Tetragonal LaAu4ZnIn from first principles

This crystal was modelled from SrAu4ZnIn (I-4m2; itself a constructed crystal) by replacing Sr by La.

We optimised the atoms and lattice with plane-wave PBEsol in our DFT code, keeping the symmetry. For comparison we relaxed it with the hybrid HSE06 (our DFT code) and the machine-learned potential SevenNet-l3i5.

Computing times, on virtual CPUs of a shared AMD EPYC server
Method | k-points | One run
PBEsol (our DFT code) | 8×8×8 | 48 s on 1 CPU
r2SCAN (our DFT code) | 8×8×8 | 70 s on 1 CPU
HISS (our DFT code) | 7×7×7 | 62 s on 8 CPUs
HSE06 (our DFT code) | 7×7×7 | 64 s on 8 CPUs
SevenNet-l3i5 | n/a | under 1 s on 1 CPU
One run is the wall time to compute the 7-atom cell from scratch, at fixed geometry with those k-points, plus any analysis of its bands, orbitals and charges, which differs between methods.

The resistivity is only the part that phonons cause in a perfect, ordered crystal, by the Boltzmann equation with harmonic phonons and no thermal expansion. In tests, half of 74 compounds measured 1.1 to 2 times r2SCAN's value, or 1.2 to 2.1 times PBEsol's, in part from their defects. A quarter measured more, carbides often several times as much, and a few about a third less than was computed. Spin-orbit coupling is left out, and can matter with Au: in tests with Ta, W, Re, Ir and Pt, leaving it out put the resistivity 4 to 36% low. The mean over directions is the inverse of the mean conductivity, and is near a polycrystal's value. HSE06 tends to make a metal's bands too wide and its moments too large, so a GGA is often nearer to measurement.

Property | PBEsol | HSE06 | SevenNet-l3i5
Formation energy (eV/atom) | −0.536 | −0.569 | −0.533
Volume per atom (Å³) | 19.50 | 20.17 | 20.67
Resistivity from phonons at 300 K (mean over directions), in μΩ cm | 23.3 | n/a | n/a
Bulk modulus (GPa) | 115 | 103 | 95

It has no band gap in PBEsol. It has none in HISS or HSE06 either. GAM in the program VASP disagrees on the formation energy, giving −0.347 eV/atom.

At 0 K, PBEsol finds no imaginary vibration in a supercell of 56 atoms, though SevenNet-l3i5 finds a vibration that is very soft or unstable.

Tetragonal, I-4m2 (No. 119), with a = 7.077 Å, c = 5.451 Å
Zn 2d (1/2, 0, 1/4)
La 2a (0, 0, 0)
In 2c (0, 1/2, 1/4)
Au 8g (0.304, 0.304, 0)